Relaxed structures: Fr2Se3

Films of Fr2Se3 with (110) faces were cut to different thicknesses. Each has the bulk's composition, and bare surfaces. The in-plane lattice was held at the bulk's, and all atoms relaxed.

Fr2Se3 (Cmc21), relaxed in PBEsol:
{"group": "Cmc2_1", "cell": {"a": 7.81, "b": 11.818, "c": 8.143}, "sites": [["Fr", "4a", 0, 0.0786, 0.0001], ["Fr", "4a", 0, 0.4078, 0.7792], ["Se", "4a", 0, 0.2878, 0.3196], ["Se", "8b", 0.2422, 0.3302, 0.1508]]}

Fr2Se3 (Cmc21), relaxed in r2SCAN+D3(BJ):
{"group": "Cmc2_1", "cell": {"a": 8.017, "b": 11.822, "c": 8.333}, "sites": [["Fr", "4a", 0, 0.0743, 0.9982], ["Fr", "4a", 0, 0.4048, 0.7777], ["Se", "4a", 0, 0.2881, 0.317], ["Se", "8b", 0.2349, 0.3319, 0.1538]]}

The (110) surface of Fr2Se3 (Cmc21), 6.5 Å film, relaxed in HSE06:
10
Lattice="7.2213 0 0 0 8.6375 0 0 0 18.492" pbc="T T F"
Fr 0.764 0.176 6.529
Se 4.324 1.16 6.577
Se 2.984 2.62 7.854
Se 0.435 5.728 8.693
Fr 4.033 6.731 8.728
Se 2.396 1.41 9.799
Fr 6.02 2.412 9.764
Se 7.069 6.939 10.638
Se 5.728 5.478 11.915
Fr 2.067 4.495 11.963

The (110) surface of Fr2Se3 (Cmc21), 6.5 Å film, relaxed in PBEsol:
10
Lattice="7.0831 0 0 0 8.1428 0 0 0 18.492" pbc="T T F"
Fr 0.658 0.196 6.655
Se 4.175 1.311 6.714
Se 2.749 2.564 8.151
Fr 4.058 6.26 8.547
Se 0.589 5.145 8.564
Se 2.188 1.073 9.928
Fr 5.802 2.188 9.945
Se 0.028 6.635 10.341
Fr 2.119 4.267 11.837
Se 5.685 5.383 11.778

The (110) surface of Fr2Se3 (Cmc21), 6.5 Å film, relaxed in r2SCAN:
10
Lattice="7.2102 0 0 0 8.502 0 0 0 18.492" pbc="T T F"
Fr 0.702 0.203 6.595
Se 4.301 1.285 6.644
Se 2.905 2.615 8.025
Se 0.488 5.499 8.605
Fr 4.058 6.557 8.59
Se 2.339 1.248 9.887
Fr 5.979 2.306 9.902
Se 7.132 6.866 10.467
Se 5.736 5.536 11.847
Fr 2.124 4.454 11.897

The (110) surface of Fr2Se3 (Cmc21), 6.5 Å film, relaxed in r2SCAN+D3(BJ):
10
Lattice="7.1495 0 0 0 8.3289 0 0 0 18.492" pbc="T T F"
Fr 0.69 0.204 6.589
Se 4.279 1.326 6.663
Se 2.858 2.595 8.077
Fr 4.051 6.376 8.514
Se 0.507 5.328 8.601
Se 2.296 1.163 9.891
Fr 5.901 2.212 9.978
Se 7.095 6.76 10.415
Se 5.674 5.49 11.829
Fr 2.113 4.369 11.902

The (110) surface of Fr2Se3 (Cmc21), 13.0 Å film, relaxed in HSE06:
20
Lattice="7.2213 0 0 0 8.6375 0 0 0 25.0085" pbc="T T F"
Fr 0.898 0.165 6.442
Se 4.494 1.122 6.423
Se 3.182 2.559 7.742
Fr 4.211 6.624 8.463
Se 0.599 5.744 8.662
Se 2.536 1.313 9.644
Fr 6.176 2.437 9.749
Se 7.205 7.084 10.511
Se 5.707 5.738 11.76
Fr 2.021 4.364 11.95
Fr 3.641 0.045 13.058
Se 7.176 1.419 13.249
Se 5.678 2.765 14.497
Fr 6.707 6.756 15.259
Se 3.126 5.632 15.364
Se 5.063 1.426 16.347
Fr 1.451 2.305 16.545
Se 2.48 6.878 17.267
Fr 4.764 4.484 18.566
Se 1.168 5.44 18.585

The (110) surface of Fr2Se3 (Cmc21), 13.0 Å film, relaxed in PBEsol:
20
Lattice="7.0831 0 0 0 8.1428 0 0 0 25.0085" pbc="T T F"
Fr 0.628 0.174 6.599
Se 4.141 1.276 6.617
Se 2.75 2.505 8.09
Fr 4.06 6.237 8.52
Se 0.566 5.285 8.661
Se 2.172 1.008 9.859
Fr 5.844 2.29 9.868
Se 7.072 6.736 10.467
Se 5.578 5.421 11.812
Fr 1.992 4.092 11.881
Fr 3.562 0.02 13.127
Se 7.059 1.349 13.196
Se 5.565 2.664 14.541
Se 3.382 5.08 15.15
Fr 6.793 6.361 15.14
Se 4.988 1.213 16.348
Fr 1.494 2.165 16.488
Se 2.804 6.576 16.918
Fr 4.925 4.245 18.409
Se 1.413 5.347 18.392

The (110) surface of Fr2Se3 (Cmc21), 13.0 Å film, relaxed in r2SCAN:
20
Lattice="7.2102 0 0 0 8.502 0 0 0 25.0085" pbc="T T F"
Fr 0.796 0.175 6.475
Se 4.402 1.245 6.464
Se 3.037 2.567 7.869
Fr 4.181 6.504 8.426
Se 0.6 5.596 8.64
Se 2.444 1.194 9.717
Fr 6.106 2.378 9.793
Se 7.196 6.978 10.477
Se 5.683 5.651 11.757
Fr 2.054 4.278 11.923
Fr 3.6 0.027 13.086
Se 7.181 1.4 13.251
Se 5.667 2.727 14.531
Fr 6.758 6.629 15.216
Se 3.21 5.445 15.292
Se 5.053 1.345 16.369
Fr 1.472 2.253 16.582
Se 2.616 6.818 17.14
Fr 4.857 4.426 18.534
Se 1.252 5.496 18.544

The (110) surface of Fr2Se3 (Cmc21), 13.0 Å film, relaxed in r2SCAN+D3(BJ):
20
Lattice="7.1495 0 0 0 8.3289 0 0 0 25.0085" pbc="T T F"
Fr 0.77 0.172 6.486
Se 4.348 1.299 6.481
Se 2.966 2.562 7.926
Fr 4.184 6.356 8.411
Se 0.636 5.45 8.665
Se 2.405 1.126 9.734
Fr 6.039 2.311 9.817
Se 0.016 6.851 10.488
Se 5.644 5.528 11.761
Fr 2.078 4.168 11.929
Fr 3.528 0.004 13.079
Se 7.112 1.363 13.247
Se 5.59 2.686 14.521
Fr 6.716 6.476 15.192
Se 3.201 5.29 15.274
Se 4.969 1.286 16.343
Fr 1.422 2.191 16.598
Se 2.639 6.726 17.082
Fr 4.836 4.336 18.523
Se 1.258 5.464 18.527

The (110) surface of Fr2Se3 (Cmc21), 19.5 Å film, relaxed in HSE06:
30
Lattice="7.2213 0 0 0 8.6375 0 0 0 31.525" pbc="T T F"
Fr 1.005 0.162 6.316
Se 4.596 1.113 6.288
Se 3.291 2.55 7.614
Fr 4.319 6.614 8.311
Se 0.709 5.728 8.523
Se 2.648 1.302 9.517
Fr 6.286 2.421 9.617
Se 0.085 7.062 10.373
Se 5.799 5.712 11.606
Fr 2.139 4.356 11.821
Fr 3.755 0.035 12.949
Se 0.099 1.395 13.107
Se 5.84 2.712 14.391
Fr 6.872 6.728 15.066
Se 3.281 5.677 15.298
Se 5.212 1.358 16.228
Fr 1.621 2.41 16.459
Se 2.653 7.031 17.134
Se 1.173 5.714 18.418
Fr 4.738 4.354 18.576
Fr 6.354 0.037 19.704
Se 2.694 1.393 19.919
Se 1.186 2.743 21.152
Fr 2.207 6.74 21.908
Se 5.845 5.62 22.008
Se 0.563 1.409 23.002
Fr 4.175 2.295 23.214
Se 5.202 6.869 23.911
Fr 0.267 4.48 25.209
Se 3.898 5.431 25.237

The (110) surface of Fr2Se3 (Cmc21), 19.5 Å film, relaxed in PBEsol:
30
Lattice="7.0831 0 0 0 8.1428 0 0 0 31.525" pbc="T T F"
Fr 0.625 0.159 6.585
Se 4.13 1.244 6.583
Se 2.76 2.505 8.051
Fr 4.081 6.238 8.547
Se 0.593 5.315 8.711
Fr 5.872 2.301 9.807
Se 2.198 1.053 9.854
Se 7.068 6.739 10.534
Se 5.587 5.363 11.832
Fr 2.005 4.092 11.952
Fr 3.568 0.001 13.068
Se 7.074 1.278 13.082
Se 5.606 2.604 14.423
Fr 6.795 6.339 15.126
Se 3.33 5.266 15.269
Se 5 1.194 16.256
Fr 1.536 2.268 16.399
Se 2.724 6.675 17.102
Se 1.256 5.35 18.443
Fr 4.763 4.072 18.457
Fr 6.326 0.021 19.573
Se 2.744 1.292 19.693
Se 1.262 2.668 20.991
Se 6.133 5.124 21.672
Fr 2.458 6.372 21.718
Se 0.654 1.244 22.814
Fr 4.25 2.167 22.978
Se 5.57 6.576 23.474
Fr 0.623 4.23 24.94
Se 4.2 5.316 24.942

The (110) surface of Fr2Se3 (Cmc21), 19.5 Å film, relaxed in r2SCAN:
30
Lattice="7.2102 0 0 0 8.502 0 0 0 31.525" pbc="T T F"
Se 4.486 1.24 6.349
Fr 0.887 0.166 6.376
Se 3.127 2.568 7.754
Fr 4.285 6.501 8.319
Se 0.709 5.595 8.559
Se 2.544 1.207 9.613
Fr 6.203 2.376 9.664
Se 0.071 6.967 10.395
Se 5.759 5.621 11.645
Fr 2.147 4.274 11.861
Fr 3.687 0.013 12.974
Se 0.065 1.367 13.099
Se 5.781 2.679 14.404
Fr 6.879 6.602 15.069
Se 3.316 5.549 15.286
Se 5.164 1.298 16.239
Fr 1.601 2.351 16.456
Se 2.699 6.93 17.121
Se 1.205 5.618 18.426
Fr 4.793 4.264 18.551
Fr 6.333 0.023 19.664
Se 2.721 1.37 19.88
Se 1.198 2.716 21.13
Se 5.936 5.458 21.912
Fr 2.278 6.627 21.861
Se 0.561 1.344 22.966
Fr 4.195 2.25 23.206
Se 5.353 6.819 23.771
Fr 0.383 4.417 25.149
Se 3.994 5.491 25.176

The (110) surface of Fr2Se3 (Cmc21), 19.5 Å film, relaxed in r2SCAN+D3(BJ):
30
Lattice="7.1495 0 0 0 8.3289 0 0 0 31.525" pbc="T T F"
Fr 0.868 0.162 6.418
Se 4.435 1.292 6.395
Se 3.063 2.568 7.836
Fr 4.294 6.363 8.349
Se 0.756 5.461 8.628
Se 2.512 1.154 9.662
Fr 6.143 2.319 9.708
Se 0.106 6.846 10.453
Se 5.729 5.495 11.692
Fr 2.178 4.166 11.917
Fr 3.622 8.318 12.986
Se 0.048 1.325 13.101
Se 5.702 2.644 14.397
Fr 6.848 6.454 15.082
Se 3.324 5.413 15.301
Se 5.085 1.249 16.224
Fr 1.561 2.289 16.443
Se 2.707 6.809 17.128
Se 1.212 5.49 18.424
Fr 4.787 4.153 18.539
Fr 6.231 0.002 19.608
Se 2.68 1.331 19.833
Se 1.153 2.681 21.072
Fr 2.266 6.484 21.817
Se 5.897 5.318 21.863
Se 0.503 1.297 22.897
Fr 4.115 2.199 23.176
Se 5.346 6.732 23.689
Fr 0.392 4.327 25.107
Se 3.974 5.456 25.13
